Relaxed surfaces of Pt5Y3Se (I4/mmm)

Miller indices refer to the conventional cell with roughly a = 4.1 Å, c = 42.2 Å. A slab's termination, or an adsorbate's site, needn't be the most stable one. Unless it was free, the lattice is the bulk crystal's, which may come from another functional.

A (001) slab (10 Pt, 2 Se and 6 Y atoms), relaxed in r2SCAN:
18
Lattice="4.0952 0 0 0 4.0952 0 0 0 33.924" pbc="T T F"
Se 0 0 7.596
Y 2.048 2.048 8.203
Y 0 0 10.709
Pt 2.048 2.048 10.873
Pt 2.048 0 12.828
Pt 0 2.048 12.828
Y 0 0 14.903
Pt 2.048 2.048 14.895
Pt 2.048 0 16.962
Pt 0 2.048 16.962
Y 0 0 19.021
Pt 2.048 2.048 19.029
Pt 2.048 0 21.096
Pt 0 2.048 21.096
Pt 2.048 2.048 23.051
Y 0 0 23.215
Y 2.048 2.048 25.721
Se 0 0 26.328

A (116) slab (40 Pt, 8 Se and 24 Y atoms), relaxed in r2SCAN:
72
Lattice="5.7915 0 0 0 22.8981 0 0 0 26.7553" pbc="T T F"
Pt 0 2.214 7.851
Y 2.896 2.327 7.927
Pt 1.449 22.811 8.476
Pt 4.343 22.811 8.476
Y 0 4.732 8.827
Se 2.896 5.199 8.799
Y 0 20.358 8.813
Pt 2.896 20.389 8.973
Pt 1.483 18.001 9.493
Pt 4.308 18.001 9.493
Se 0 7.706 9.642
Y 2.896 15.503 9.734
Pt 0 15.583 9.945
Y 2.896 8.135 9.967
Pt 2.896 1.232 10.504
Pt 1.378 13.145 10.456
Pt 4.413 13.145 10.456
Y 0 1.327 10.553
Y 0 10.575 10.811
Pt 2.896 10.713 10.826
Pt 1.436 21.759 11.119
Pt 4.356 21.759 11.119
Y 2.896 3.765 11.438
Pt 0 19.336 11.55
Se 0 4.174 11.623
Y 2.896 19.316 11.606
Pt 1.471 16.848 12.055
Pt 4.32 16.848 12.055
Se 2.896 6.623 12.43
Pt 2.896 14.438 12.474
Y 0 7.086 12.557
Y 0 14.427 12.572
Pt 1.459 11.927 12.993
Pt 4.332 11.927 12.993
Pt 0 0.12 13.204
Y 2.896 0.256 13.284
Y 2.896 9.459 13.471
Pt 0 9.595 13.551
Pt 1.459 20.686 13.762
Pt 4.332 20.686 13.762
Y 0 2.629 14.199
Y 0 18.186 14.183
Se 2.896 3.092 14.325
Pt 2.896 18.175 14.281
Pt 1.471 15.765 14.7
Pt 4.32 15.765 14.7
Se 0 5.541 15.132
Y 2.896 13.297 15.149
Pt 0 13.277 15.206
Y 2.896 5.95 15.317
Pt 1.436 10.854 15.637
Pt 4.356 10.854 15.637
Pt 2.896 21.9 15.93
Y 0 22.038 15.945
Y 0 8.388 16.202
Pt 2.896 8.483 16.251
Pt 1.378 19.468 16.3
Pt 4.413 19.468 16.3
Y 2.896 1.58 16.788
Pt 0 17.03 16.81
Y 2.896 17.11 17.021
Se 0 2.009 17.113
Pt 1.483 14.612 17.262
Pt 4.308 14.612 17.262
Pt 2.896 12.224 17.782
Y 0 4.983 17.929
Y 0 12.255 17.942
Se 2.896 4.516 17.957
Pt 1.449 9.802 18.28
Pt 4.343 9.802 18.28
Y 2.896 7.388 18.829
Pt 0 7.501 18.904

A (118) slab (50 Pt, 10 Se and 30 Y atoms), relaxed in r2SCAN:
90
Lattice="5.7915 0 0 2.8957 24.1458 0 0 0 27.2437" pbc="T T F"
Se 5.791 6.568 7.719
Pt 5.792 23.747 7.796
Y 2.896 23.881 7.901
Y 2.896 7.044 8.095
Pt 4.334 21.423 8.193
Pt 7.249 21.423 8.193
Y 5.791 18.96 8.272
Pt 2.896 18.966 8.39
Y 2.896 14.068 8.688
Pt 4.32 16.551 8.663
Pt 7.263 16.551 8.663
Pt 5.791 14.122 8.903
Y 2.896 1.958 9.042
Se 5.792 2.439 9.105
Pt 4.404 11.664 9.101
Pt 7.179 11.664 9.101
Y 5.791 9.097 9.27
Pt 2.896 9.335 9.326
Se 2.895 4.881 10.103
Y 5.791 5.331 10.371
Pt 2.896 22.518 10.351
Y 5.792 22.603 10.422
Pt 4.355 20.098 10.705
Pt 7.228 20.098 10.705
Y 2.896 17.626 10.894
Pt 5.791 17.635 10.894
Pt 4.327 15.13 11.127
Pt 7.255 15.131 11.127
Pt 2.896 12.665 11.295
Y 5.791 12.651 11.357
Y 5.792 0.779 11.589
Pt 1.452 10.118 11.597
Pt 4.34 10.118 11.597
Y 2.896 7.589 11.739
Se 2.896 1.171 11.794
Pt 5.791 7.687 11.782
Se 5.791 3.517 12.83
Pt 5.792 21.152 12.911
Y 2.895 3.938 13.04
Y 2.896 21.283 13.006
Pt 4.34 18.74 13.199
Pt 7.243 18.74 13.199
Pt 2.896 16.22 13.394
Y 5.791 16.215 13.395
Pt 4.344 13.728 13.622
Pt 7.239 13.728 13.622
Y 2.896 11.241 13.849
Pt 5.791 11.236 13.85
Pt 1.445 8.715 14.045
Pt 4.347 8.715 14.045
Y 5.791 6.172 14.237
Y 5.792 23.517 14.203
Pt 2.896 6.303 14.333
Se 2.896 23.938 14.413
Se 2.895 2.138 15.449
Pt 2.896 19.768 15.462
Y 5.791 19.866 15.504
Pt 4.348 17.337 15.646
Pt 7.235 17.337 15.646
Y 5.791 2.531 15.655
Y 2.896 14.804 15.887
Pt 5.791 14.791 15.948
Pt 4.36 12.325 16.116
Pt 7.223 12.325 16.116
Y 5.791 9.829 16.35
Pt 2.896 9.82 16.35
Pt 1.459 7.357 16.538
Pt 4.332 7.357 16.538
Y 2.896 4.852 16.822
Pt 5.791 4.937 16.893
Y 2.896 22.124 16.873
Se 5.792 22.574 17.141
Pt 5.791 18.12 17.918
Y 2.896 18.358 17.974
Se 5.791 0.87 18.139
Pt 4.284 15.791 18.143
Pt 7.299 15.791 18.143
Y 2.895 1.351 18.201
Pt 2.896 13.333 18.341
Pt 1.424 10.904 18.581
Pt 4.368 10.904 18.581
Y 5.792 13.387 18.556
Pt 5.791 8.489 18.854
Y 2.896 8.495 18.971
Pt 1.438 6.032 19.05
Pt 4.353 6.032 19.051
Y 5.792 20.411 19.149
Y 5.791 3.574 19.343
Pt 2.896 3.708 19.447
Se 2.896 20.887 19.525

A (215) slab (60 Pt, 12 Se and 36 Y atoms), relaxed in r2SCAN with the first 41 atoms held:
108
Lattice="9.1571 0 0 -4.5785 21.6753 0 0 0 27.0483" pbc="T T F"
Pt 7.326 2.128 11.734
Y -0.916 11.118 11.665
Pt 0 19.575 11.711
Pt 0.916 6.356 11.757
Y 1.831 14.813 11.803
Pt 2.747 0.113 12.17
Y 5.494 4.33 12.195
Pt -0.916 8.466 12.238
Y 4.579 17.512 12.157
Se 1.831 11.81 12.452
Pt 0.916 2.321 12.629
Pt 2.747 19.768 12.606
Pt 3.663 6.55 12.652
Se 4.579 14.508 12.806
Pt -1.831 17.851 13.02
Y 5.494 0.313 13.063
Pt -0.916 4.529 13.089
Y 1.831 8.805 13.102
Pt 3.663 2.515 13.524
Pt 6.41 6.743 13.547
Y 4.579 11.504 13.455
Pt -3.663 19.961 13.501
Y -1.831 15.2 13.593
Y 0.916 17.899 13.947
Pt 8.241 0.5 13.96
Y 1.831 4.716 13.985
Pt 4.579 8.853 14.028
Se -1.831 12.197 14.242
Pt 6.41 2.708 14.419
Pt 0 6.936 14.442
Pt -0.916 20.155 14.396
Se 0.916 14.895 14.596
Pt 3.663 18.238 14.81
Y 1.831 0.7 14.853
Pt 4.579 4.916 14.879
Y -1.831 9.192 14.892
Y 0.916 11.891 15.245
Pt 0 2.901 15.314
Pt 2.747 7.13 15.337
Pt 1.831 20.348 15.291
Y 3.663 15.587 15.383
Pt 0.038 16.565 7.788
Pt -1.75 18.759 8.336
Y 0.178 13.994 8.435
Pt 5.765 1.536 8.543
Y 3.68 3.509 8.65
Y 2.74 16.793 8.686
Pt -3.663 21.054 8.773
Se 0.071 11.006 8.856
Pt 8.383 1.482 9.149
Pt 0.93 18.963 9.058
Se 2.826 13.8 9.165
Pt 2.074 5.818 9.315
Y -0.888 21.248 9.332
Pt 5.49 17.047 9.415
Pt 6.427 3.902 9.581
Y 0.085 8.015 9.635
Pt 1.839 1.738 9.893
Y 2.717 10.798 9.939
Pt 3.673 19.185 9.882
Pt 4.706 5.975 10.053
Y 5.434 14.432 10.111
Y 0.02 3.995 10.248
Pt 1.847 21.293 10.343
Pt 2.804 8.156 10.43
Y -0.888 17.11 10.413
Se 5.491 11.409 10.614
Pt 7.322 6.209 10.803
Pt -2.756 19.378 10.826
Pt 4.523 1.889 10.855
Se -0.931 14.14 11.022
Pt 1.856 17.455 11.236
Pt 2.721 4.054 11.292
Y 5.501 8.46 11.347
Y 4.567 21.593 11.331
Y 7.331 5.101 15.719
Y -2.76 18.261 15.705
Pt 4.595 0.997 15.753
Pt 0.891 9.243 15.808
Se 3.679 12.559 16.03
Pt 5.523 7.33 16.222
Pt 2.736 3.158 16.313
Pt 4.562 20.512 16.256
Se -2.745 15.294 16.433
Y 3.632 9.59 16.638
Pt -0.063 18.554 16.614
Pt 0.924 5.31 16.717
Y 7.305 1.037 16.8
Y 6.471 12.266 16.935
Pt -1.987 20.762 17.014
Y 0.023 15.912 17.107
Pt 5.469 3.29 17.199
Pt -0.902 7.482 17.159
Pt 0.941 1.297 17.431
Y 2.662 18.69 17.414
Y 3.664 5.498 17.632
Pt 6.424 9.644 17.628
Pt 0.675 20.884 17.729
Pt 8.171 3.522 17.826
Se -0.084 12.899 17.883
Pt 1.816 7.708 17.976
Se 2.668 15.694 18.194
Y 3.649 1.434 18.342
Pt 6.426 5.638 18.278
Y 0.014 9.901 18.351
Y 2.561 12.71 18.612
Pt 4.493 7.951 18.716
Pt 2.703 10.133 19.258

A (114) slab (40 Pt, 8 Se and 24 Y atoms), relaxed in r2SCAN with the first 30 atoms held:
72
Lattice="5.7915 0 0 2.8957 21.9635 0 0 0 26.264" pbc="T T F"
Pt 2.896 19.212 11.296
Y 5.791 19.218 11.298
Y 2.896 8.49 11.367
Pt 1.448 3.6 11.532
Pt 4.344 3.6 11.532
Se 5.791 8.982 11.502
Pt 4.344 16.836 12.148
Pt 7.239 16.836 12.148
Se 2.896 11.454 12.178
Y 5.791 11.946 12.312
Y 2.896 1.219 12.382
Pt 5.791 1.225 12.383
Y 2.896 14.419 12.988
Pt 5.791 14.563 13.028
Pt 4.344 20.818 13.236
Pt 7.239 20.818 13.236
Pt 5.791 5.11 13.445
Y 2.896 5.254 13.485
Pt 5.791 18.448 14.09
Y 2.896 18.454 14.091
Y 5.791 7.727 14.161
Pt 1.448 2.837 14.325
Pt 4.344 2.837 14.325
Se 2.896 8.219 14.295
Pt 4.344 16.073 14.941
Pt 7.239 16.073 14.941
Se 5.791 10.69 14.971
Y 2.896 11.183 15.106
Pt 2.896 0.461 15.177
Y 5.791 0.455 15.175
Pt 1.501 0.203 7.86
Pt 4.291 0.203 7.86
Pt 5.792 6.655 7.936
Y 2.896 6.766 7.994
Y 2.896 19.858 8.437
Se 2.896 9.706 8.628
Pt 5.791 19.839 8.563
Y 5.792 9.253 8.671
Pt 1.451 4.426 8.77
Pt 4.341 4.426 8.77
Se 5.791 12.258 9.314
Pt 4.394 17.602 9.431
Pt 7.189 17.602 9.431
Y 5.792 2.013 9.477
Pt 2.896 2.069 9.534
Y 2.896 12.694 9.595
Y 5.791 15.157 10.203
Pt 2.896 15.335 10.182
Pt 4.316 21.593 10.479
Pt 7.267 21.593 10.479
Pt 2.896 5.906 10.658
Y 5.791 6.006 10.709
Y 5.791 13.674 15.767
Pt 2.896 13.774 15.814
Pt 4.348 19.999 16.127
Pt 7.234 19.999 16.127
Pt 2.896 4.324 16.302
Y 5.791 4.501 16.27
Pt 2.896 17.67 16.842
Y 2.896 6.968 16.874
Y 5.791 17.687 16.958
Pt 1.418 2.057 17.068
Pt 4.373 2.057 17.068
Se 5.791 7.415 17.16
Pt 4.346 15.292 17.687
Pt 7.237 15.292 17.688
Se 2.896 9.983 17.849
Y 5.791 10.436 17.798
Pt 2.895 21.731 17.784
Y 5.791 21.721 17.912
Y 2.896 12.94 18.472
Pt 5.791 13.043 18.533

A (114) slab (40 Pt, 8 Se and 24 Y atoms), relaxed in r2SCAN:
72
Lattice="5.7915 0 0 2.8957 21.9635 0 0 0 26.473" pbc="T T F"
Pt 5.752 6.606 8.027
Pt 5.752 19.178 8.036
Y 2.856 6.719 8.083
Y 2.855 20.026 8.536
Pt 5.75 21.648 8.461
Se 2.856 9.65 8.632
Y 5.752 9.204 8.712
Pt 1.406 4.398 8.89
Pt 4.306 4.398 8.891
Se 5.752 12.21 9.234
Pt 4.228 17.524 9.385
Pt 7.275 17.524 9.385
Y 5.752 2.024 9.511
Y 2.856 12.596 9.504
Pt 2.856 2.09 9.614
Y 5.751 15.138 10.117
Pt 2.856 15.231 10.094
Pt 4.21 21.702 10.54
Pt 7.292 21.702 10.539
Pt 2.856 5.913 10.772
Y 5.752 6.013 10.815
Y 5.751 19.28 11.088
Pt 2.855 19.274 11.26
Y 2.856 8.534 11.415
Pt 1.397 3.599 11.644
Pt 4.314 3.599 11.644
Se 5.752 8.961 11.554
Se 2.856 11.46 12.131
Pt 4.313 16.842 12.074
Pt 7.19 16.842 12.074
Y 5.752 11.934 12.206
Y 2.856 1.256 12.443
Pt 5.751 1.248 12.477
Y 2.856 14.413 12.84
Pt 5.751 14.556 12.913
Pt 4.303 20.818 13.237
Pt 7.199 20.818 13.236
Pt 5.751 5.117 13.56
Y 2.856 5.26 13.633
Y 2.855 18.417 14.03
Pt 5.751 18.425 13.996
Y 5.752 7.739 14.267
Se 2.856 8.212 14.342
Pt 1.398 2.831 14.399
Pt 4.313 2.831 14.399
Pt 4.314 16.073 14.829
Pt 7.188 16.074 14.829
Se 5.751 10.712 14.919
Y 2.856 11.139 15.058
Pt 2.855 0.399 15.213
Y 5.751 0.393 15.385
Y 5.751 13.66 15.658
Pt 2.856 13.759 15.701
Pt 4.396 19.934 15.933
Pt 7.106 19.934 15.933
Pt 2.855 4.441 16.379
Y 5.751 4.535 16.356
Pt 2.856 17.583 16.859
Y 2.856 7.077 16.969
Y 5.751 17.649 16.962
Pt 1.484 2.149 17.088
Pt 4.228 2.149 17.088
Se 5.752 7.462 17.239
Pt 4.306 15.275 17.582
Pt 7.197 15.275 17.582
Se 2.856 10.022 17.841
Y 5.752 10.469 17.761
Y 5.751 21.611 17.937
Pt 2.855 19.989 18.012
Pt 5.751 0.495 18.437
Y 2.856 12.953 18.39
Pt 5.751 13.067 18.446

A (112) slab (40 Pt, 8 Se and 24 Y atoms), relaxed in r2SCAN:
72
Lattice="5.7915 0 0 0 21.3832 0 0 0 26.2197" pbc="T T F"
Y 2.896 1.652 7.732
Pt 0 1.63 7.94
Pt 0 5.67 8.261
Y 2.896 5.781 8.37
Pt 1.466 16.651 8.409
Pt 4.325 16.651 8.409
Se 2.896 8.761 8.569
Y 0 8.326 8.698
Se 0 11.363 8.85
Pt 1.465 20.909 8.884
Pt 4.327 20.909 8.884
Y 2.896 11.776 9.073
Pt 1.449 3.532 9.321
Pt 4.342 3.532 9.321
Pt 2.896 14.437 9.307
Y 0 14.367 9.378
Y 0 18.606 9.828
Pt 2.896 18.673 9.811
Pt 2.896 1.359 10.602
Y 0 1.294 10.667
Pt 2.896 5.225 11.095
Y 0 5.373 11.132
Pt 1.451 16.304 11.083
Pt 4.34 16.304 11.083
Y 2.896 7.93 11.453
Se 0 8.41 11.538
Pt 1.457 20.41 11.695
Pt 4.335 20.41 11.695
Se 2.896 10.958 11.823
Y 0 11.442 11.848
Y 2.896 13.987 12.149
Pt 0 14.125 12.217
Pt 1.465 3.147 12.358
Pt 4.326 3.147 12.358
Pt 0 18.171 12.719
Y 2.896 18.178 12.749
Pt 0 0.86 13.5
Y 2.896 0.853 13.471
Pt 1.465 15.883 13.862
Pt 4.326 15.883 13.862
Pt 0 4.905 14.003
Y 2.896 5.043 14.071
Y 0 7.588 14.372
Se 2.896 8.073 14.397
Pt 1.457 20.004 14.525
Pt 4.335 20.004 14.525
Se 0 10.62 14.681
Y 2.896 11.1 14.767
Pt 1.451 2.727 15.137
Pt 4.34 2.727 15.137
Y 0 13.657 15.088
Pt 2.896 13.805 15.125
Y 0 17.737 15.552
Pt 2.896 17.671 15.617
Y 0 0.424 16.391
Pt 2.896 0.357 16.408
Y 0 4.663 16.842
Pt 2.896 4.593 16.913
Pt 1.449 15.498 16.898
Pt 4.342 15.498 16.898
Y 2.896 7.255 17.146
Pt 1.465 19.505 17.336
Pt 4.327 19.505 17.336
Se 0 7.667 17.369
Y 0 10.704 17.522
Se 2.896 10.269 17.65
Pt 1.466 2.379 17.811
Pt 4.325 2.379 17.811
Y 2.896 13.249 17.85
Pt 0 13.36 17.959
Pt 0 17.401 18.279
Y 2.896 17.378 18.488

A (101) slab (60 Pt, 12 Se and 36 Y atoms), relaxed in r2SCAN:
108
Lattice="8.1903 0 0 -2.0476 21.2849 0 0 0 27.5285" pbc="T T F"
Pt 0 0.579 7.943
Pt 1.948 2.427 8.144
Pt 6.242 2.428 8.144
Pt 4.095 4.346 8.33
Pt 0 4.462 8.374
Pt 2.067 6.258 8.378
Pt 6.123 6.257 8.378
Se 2.049 11.883 8.592
Se 6.141 11.881 8.591
Y 2.059 8.873 8.757
Y 6.132 8.871 8.756
Y 2.048 15.154 9.021
Y 6.142 15.164 9.015
Y 6.143 19.263 9.234
Pt 0.011 17.164 9.275
Pt 4.084 17.164 9.275
Y 2.048 19.34 9.268
Pt 2.019 0.049 9.662
Pt 6.171 0.049 9.662
Y 4.095 2.055 9.929
Y 0 2.16 10.171
Pt 2.062 4.166 10.321
Pt 6.128 4.166 10.322
Y 0 6.24 10.511
Y 4.095 6.223 10.492
Y -0.002 12.241 10.554
Y 4.097 12.241 10.556
Se 0 9.194 10.713
Se 4.095 9.198 10.727
Pt -0.002 14.974 10.933
Pt 4.097 14.975 10.933
Pt 2.048 17.026 11.205
Pt 6.143 17.021 11.208
Pt 0.002 19.102 11.325
Pt 4.093 19.102 11.325
Pt 2.048 21.093 11.645
Pt 6.143 21.061 11.765
Pt 2.09 1.882 12.098
Pt 6.1 1.882 12.098
Pt 4.095 3.938 12.318
Pt 0 3.97 12.38
Pt 2.051 5.912 12.518
Pt 6.139 5.913 12.518
Se 2.046 11.616 12.69
Se 6.144 11.621 12.69
Y 2.048 8.611 12.77
Y 6.142 8.613 12.771
Y 2.047 14.614 12.96
Y 6.143 14.627 12.98
Pt 0 16.759 13.175
Pt 4.095 16.759 13.175
Y 6.143 18.846 13.447
Y 2.048 18.866 13.441
Pt 0 20.891 13.764
Pt 4.095 20.891 13.764
Y 0 1.631 14.087
Y 4.095 1.651 14.081
Pt 2.048 3.738 14.354
Pt 6.143 3.738 14.353
Y 4.095 5.87 14.549
Y 0 5.883 14.569
Se 0.001 8.881 14.839
Se 4.094 8.876 14.838
Y -0.001 11.886 14.758
Y 4.096 11.884 14.758
Pt -0.004 14.585 15.011
Pt 4.099 14.584 15.01
Pt 2.048 16.527 15.148
Pt 6.143 16.559 15.211
Pt -0.043 18.615 15.43
Pt 4.138 18.616 15.43
Pt 2.048 20.721 15.763
Pt 6.143 20.689 15.884
Pt 2.045 1.395 16.204
Pt 6.145 1.395 16.204
Pt 0 3.471 16.324
Pt 4.095 3.476 16.321
Pt 2.05 5.523 16.596
Pt 6.141 5.523 16.595
Se 2.048 11.303 16.816
Se 6.143 11.299 16.801
Y 2.05 8.256 16.974
Y 6.141 8.256 16.972
Y 2.047 14.257 17.018
Y 6.143 14.274 17.036
Pt -0.015 16.331 17.207
Pt 4.11 16.331 17.207
Y 2.048 18.337 17.358
Y 6.143 18.442 17.599
Pt 0.028 20.448 17.866
Pt 4.067 20.448 17.866
Y 0 1.157 18.26
Y 4.095 1.234 18.294
Pt 2.036 3.333 18.254
Pt 6.154 3.333 18.254
Y 0 5.343 18.508
Y 4.096 5.333 18.514
Y -0.011 11.624 18.772
Y 4.106 11.626 18.773
Se -0.001 8.614 18.936
Se 4.097 8.616 18.938
Pt -0.02 14.239 19.15
Pt 4.115 14.24 19.151
Pt 2.047 16.035 19.154
Pt 6.143 16.151 19.198
Pt 0.099 18.07 19.385
Pt 3.996 18.069 19.385
Pt 2.048 19.918 19.586

A (213) slab (60 Pt, 12 Se and 36 Y atoms), relaxed in r2SCAN with the first 42 atoms held:
108
Lattice="9.1571 0 0 -0.9157 21.3636 0 0 0 26.9654" pbc="T T F"
Pt 8.241 0.942 11.408
Pt 6.41 7.098 11.533
Y 0 13.459 11.631
Y 2.747 20.268 11.672
Pt 1.831 5.154 11.785
Pt 7.326 18.212 11.938
Se 0 10.412 12.026
Pt 6.41 3.104 12.051
Y 2.747 16.119 12.21
Pt 1.831 1.06 12.316
Y 0 7.364 12.422
Se 2.747 13.071 12.605
Pt 5.494 20.379 12.581
Pt 4.579 5.271 12.693
Pt 0.916 18.329 12.847
Y 0 3.215 12.96
Y 2.747 10.024 13
Pt 5.494 16.385 13.099
Pt 4.579 1.178 13.224
Pt 2.747 7.334 13.349
Y 5.494 13.695 13.447
Y 8.241 20.503 13.488
Pt 7.326 5.389 13.601
Se 5.494 10.648 13.843
Pt 3.663 18.447 13.755
Pt 2.747 3.34 13.867
Y 8.241 16.355 14.026
Pt 7.326 1.295 14.132
Y 5.494 7.599 14.238
Se 8.241 13.306 14.421
Pt 1.831 20.615 14.397
Pt 0.916 5.507 14.509
Pt 6.41 18.565 14.663
Y 5.494 3.451 14.776
Y 8.241 10.259 14.816
Pt 1.831 16.62 14.915
Pt 0.916 1.413 15.04
Pt 8.241 7.569 15.165
Y 1.831 13.93 15.264
Y 4.579 20.739 15.304
Pt 3.663 5.625 15.417
Pt 0 18.683 15.571
Pt 7.363 15.565 7.769
Y 7.499 12.953 8.195
Se 7.392 9.929 8.329
Pt 0.138 4.72 8.476
Pt 5.57 17.695 8.503
Y 0.912 15.704 8.689
Y 7.41 6.839 8.898
Se 0.989 12.686 8.911
Pt 0.228 0.639 9.001
Pt 3.677 19.923 9.1
Pt 2.853 4.93 9.239
Pt 8.251 17.831 9.246
Y 7.298 2.742 9.265
Y 0.869 9.634 9.43
Pt 3.662 15.888 9.435
Pt 2.881 0.605 9.651
Pt 0.944 6.981 9.705
Y 6.436 20.086 9.731
Y 3.6 13.232 9.91
Pt 5.497 4.965 9.961
Se 3.645 10.176 10.145
Pt 1.844 17.974 10.079
Pt 0.962 2.868 10.273
Y 6.437 15.871 10.438
Pt 5.527 0.824 10.466
Y 3.66 7.189 10.662
Pt 0.023 20.035 10.726
Se 6.394 12.86 10.788
Pt 8.201 4.998 10.91
Pt 4.57 18.089 11.042
Y 3.702 2.954 11.061
Y 6.387 9.812 11.076
Pt 0.025 16.141 11.286
Se 1.853 10.873 15.645
Pt 8.18 3.592 15.7
Y 4.567 16.562 15.801
Pt 3.654 1.508 15.936
Y 1.815 7.847 16.049
Pt 7.33 20.96 16.234
Se 4.583 13.55 16.284
Pt 6.379 5.733 16.394
Y 1.811 3.673 16.509
Y 4.64 10.463 16.538
Pt 2.732 18.764 16.538
Pt 7.262 16.795 16.737
Pt 6.38 1.714 16.984
Pt 4.567 7.79 17.035
Y 7.347 14.121 17.006
Pt -0.044 5.865 17.32
Pt 5.336 18.945 17.318
Y 0.887 20.899 17.264
Pt 4.586 3.835 17.487
Se 7.244 11.07 17.532
Y 0.829 16.849 17.545
Y 7.372 8.049 17.739
Pt -0.04 1.748 17.863
Pt 3.688 21.116 17.927
Pt 2.65 5.942 17.997
Se 0.84 13.822 18.075
Pt 8.001 19.013 18.057
Y 0.745 10.826 18.231
Y 7.318 3.938 18.409
Pt 2.712 1.909 18.482
Pt 0.906 8.219 18.697
Y 6.389 21.173 18.848
Pt 0.937 3.964 19.067

A (217) slab (60 Pt, 12 Se and 36 Y atoms), relaxed in r2SCAN with the first 45 atoms held:
108
Lattice="9.1571 0 0 0.9157 22.1347 0 0 0 27.5499" pbc="T T F"
Pt 8.241 1.474 11.742
Pt 9.157 7.929 11.703
Y 3.663 16.627 11.941
Pt 6.41 3.713 12.022
Y 7.326 10.214 11.968
Y 0.916 12.932 12.103
Y 6.41 19.346 12.076
Pt 4.579 5.951 12.302
Pt 4.579 21.631 12.341
Y 1.831 1.746 12.617
Pt 2.747 8.194 12.579
Se 3.663 13.686 12.831
Pt 9.157 3.978 12.898
Pt 0.916 10.336 12.888
Pt 9.157 19.754 12.909
Se 6.41 16.404 12.966
Y 7.326 6.21 13.18
Pt 7.326 21.896 13.217
Pt 4.579 2.005 13.495
Pt 5.494 8.459 13.456
Y 3.663 10.744 13.721
Y 9.157 17.158 13.694
Pt 2.747 4.243 13.775
Y 2.747 19.876 13.828
Y 6.41 13.463 13.856
Pt 9.157 0.026 14.094
Pt 0.916 6.481 14.054
Pt 8.241 8.725 14.332
Y 7.326 2.276 14.37
Pt 6.41 10.866 14.641
Se 9.157 14.217 14.584
Pt 5.494 4.508 14.651
Se 2.747 16.934 14.719
Pt 5.494 20.284 14.662
Y 3.663 6.74 14.933
Pt 2.747 0.292 14.97
Pt 0.916 2.535 15.248
Pt 1.831 8.99 15.209
Y 5.494 17.688 15.447
Pt 8.241 4.773 15.528
Y 9.157 11.274 15.474
Y 2.747 13.993 15.608
Y 8.241 20.407 15.581
Pt 5.494 0.557 15.847
Pt 6.41 7.011 15.807
Pt 1.911 18.028 7.816
Pt 9.331 20.223 8.215
Y 2.028 15.518 8.661
Y 4.565 18.359 8.697
Pt 2.781 20.626 8.942
Y 9.15 0.714 9.105
Se 1.911 12.588 9.313
Se 4.673 15.411 9.398
Pt 7.313 18.709 9.398
Pt 7.612 3.11 9.689
Y 5.491 5.126 9.707
Pt 5.482 20.849 9.773
Pt 2.749 0.955 10.012
Pt 3.9 7.479 10.165
Pt 1.094 3.154 10.299
Y 1.911 9.671 10.343
Y 7.271 16.131 10.283
Y 4.558 12.472 10.413
Y 0.964 18.795 10.393
Pt 8.269 5.555 10.597
Pt 8.198 21.138 10.561
Y 5.528 1.283 10.699
Pt 6.549 7.658 10.896
Se 7.326 13.14 11.034
Pt 3.688 3.448 11.109
Pt 4.634 9.88 11.111
Se 0.901 15.891 11.218
Pt 3.672 19.214 11.188
Y 1.88 5.723 11.277
Pt 1.805 21.385 11.496
Pt 4.569 9.203 16.068
Y 3.675 2.764 16.179
Se 5.511 14.72 16.337
Pt 1.835 5.044 16.364
Pt 2.724 11.386 16.381
Se 8.255 17.496 16.516
Pt 1.802 20.859 16.465
Pt 8.127 0.85 16.636
Y 9.158 7.27 16.614
Pt 7.337 9.514 16.942
Pt 6.409 3.084 16.97
Y 1.862 18.226 17.131
Y 5.461 11.793 17.177
Y 4.513 20.987 17.231
Pt 4.578 5.293 17.306
Y 8.302 14.498 17.266
Pt 1.77 1.132 17.51
Pt 2.746 7.517 17.619
Y 9.08 3.292 17.937
Pt 0.927 9.741 17.872
Pt 7.291 5.549 18.073
Se 1.749 15.211 18.148
Pt 8.248 11.931 18.157
Se 4.501 18.031 18.228
Y 5.451 7.724 18.519
Pt 2.564 3.737 18.587
Pt 3.654 10.014 18.655
Pt 0.754 5.879 18.855
Y 1.84 12.243 18.854
Y 4.388 15.072 18.892
Pt 8.21 7.987 19.118
Pt 6.326 10.261 19.369
Pt 4.535 12.544 19.736
